Relaxed surfaces of Cs2PbF6 (P-3m1)

Miller indices refer to the conventional cell with roughly a = 6.4 Å, c = 5.0 Å. A slab's termination, or an adsorbate's site, needn't be the most stable one. Unless it was free, the lattice is the bulk crystal's, which may come from another functional.

A (0001) slab (6 Cs, 18 F and 3 Pb atoms), relaxed in r2SCAN:
27
Lattice="6.4282 0 0 -3.2141 5.567 0 0 0 29.345" pbc="T T F"
Cs 0 3.711 8.321
F 1.494 0.863 8.544
F 4.934 0.863 8.544
F 3.214 3.842 8.544
Pb 0 0 9.693
F 0 1.757 10.816
F -1.693 4.689 10.816
F 1.693 4.689 10.816
Cs 3.214 1.856 11.126
Cs 0 3.711 13.214
F 1.513 0.874 13.543
F 4.915 0.874 13.543
F 3.214 3.82 13.543
Pb 0 0 14.672
F 0 1.747 15.802
F -1.701 4.693 15.802
F 1.701 4.693 15.802
Cs 3.214 1.856 16.131
Cs 0 3.711 18.219
F 1.521 0.878 18.529
F 4.907 0.878 18.529
F 3.214 3.81 18.529
Pb 0 0 19.652
F 0 1.725 20.801
F -1.72 4.704 20.801
F 1.72 4.704 20.801
Cs 3.214 1.856 21.024

A (01-11) slab (6 Cs, 18 F and 3 Pb atoms), relaxed in r2SCAN:
27
Lattice="6.4282 0 0 3.2141 7.4828 0 0 0 26.6671" pbc="T T F"
F 4.798 7.359 8.285
F 8.058 7.359 8.285
F 6.428 2.098 9.367
Cs 3.214 2.278 9.522
Pb 6.428 0.024 9.586
Cs 6.428 5.207 9.801
F 3.214 5.409 9.829
F 1.478 0.079 11.071
F 4.95 0.079 11.071
F 1.518 3.236 11.913
F 4.91 3.236 11.913
F 6.428 5.391 12.98
Cs 3.214 5.719 13.169
Pb 6.428 3.341 13.334
Cs 3.214 0.964 13.498
F 6.428 1.291 13.687
F 1.518 3.446 14.754
F 4.91 3.446 14.754
F 4.95 6.604 15.596
F 7.906 6.604 15.596
F 3.214 1.273 16.838
Cs 6.428 1.475 16.866
Cs 3.214 4.404 17.145
Pb 6.428 6.659 17.082
F 6.428 4.584 17.3
F 4.844 6.806 18.382
F 8.012 6.806 18.382

A (01-12) slab (10 Cs, 30 F and 5 Pb atoms), relaxed in r2SCAN:
45
Lattice="6.4282 0 0 0 12.2052 0 0 0 28.2778" pbc="T T F"
F 1.583 0.35 8.319
F 4.845 0.35 8.319
Cs 3.214 10.02 9.082
F 0 10.246 9.285
Pb 0 0.095 9.61
F 0 2.147 10.003
Cs 3.214 2.216 10.183
F 1.717 7.424 10.455
F 4.711 7.424 10.455
F 1.493 11.927 11.042
F 4.936 11.927 11.042
Cs 0 4.895 11.35
F 3.214 5.058 11.43
Pb 3.214 7.117 11.845
F 3.214 9.177 12.17
Cs 0 9.434 12.377
F 1.519 2.402 12.76
F 4.909 2.402 12.76
F 1.712 6.749 13.237
F 4.716 6.749 13.237
Cs 3.214 11.959 13.559
F 0 12.192 13.85
Pb 0 2.048 14.139
F 0 4.11 14.428
Cs 3.214 4.343 14.719
F 1.712 9.553 15.041
F 4.716 9.553 15.041
F 1.519 1.695 15.518
F 4.909 1.695 15.518
Cs 0 6.868 15.901
F 3.214 7.125 16.107
Pb 3.214 9.185 16.433
F 3.214 11.245 16.848
Cs 0 11.407 16.928
F 1.493 4.375 17.236
F 4.936 4.375 17.236
F 1.717 8.878 17.823
F 4.711 8.878 17.823
Cs 3.214 1.88 18.095
F 0 1.95 18.275
Pb 0 4.002 18.667
F 0 6.056 18.993
Cs 3.214 6.282 19.196
F 1.583 3.747 19.959
F 4.845 3.747 19.959

A (10-10) slab (6 Cs, 18 F and 3 Pb atoms), relaxed in r2SCAN:
27
Lattice="5.0001 0 0 0 6.4282 0 0 0 31.2253" pbc="T T F"
F 1.149 0 8.313
Cs 1.524 3.214 8.387
F 3.897 1.596 9.189
F 3.897 4.832 9.189
Pb 4.963 0 9.997
F 1.106 1.499 10.915
F 1.106 4.93 10.915
F 3.834 0 11.744
Cs 3.531 3.214 11.938
Cs 1.471 0 13.731
F 1.128 3.214 13.864
F 3.87 1.701 14.74
F 3.87 4.727 14.74
Pb 0 3.214 15.613
F 1.13 1.701 16.486
F 1.13 4.727 16.486
F 3.872 3.214 17.362
Cs 3.529 0 17.495
Cs 1.469 3.214 19.287
F 1.166 0 19.481
F 3.894 1.499 20.311
F 3.894 4.93 20.311
Pb 0.037 0 21.228
F 1.103 1.596 22.037
F 1.103 4.832 22.037
Cs 3.476 3.214 22.838
F 3.851 0 22.912
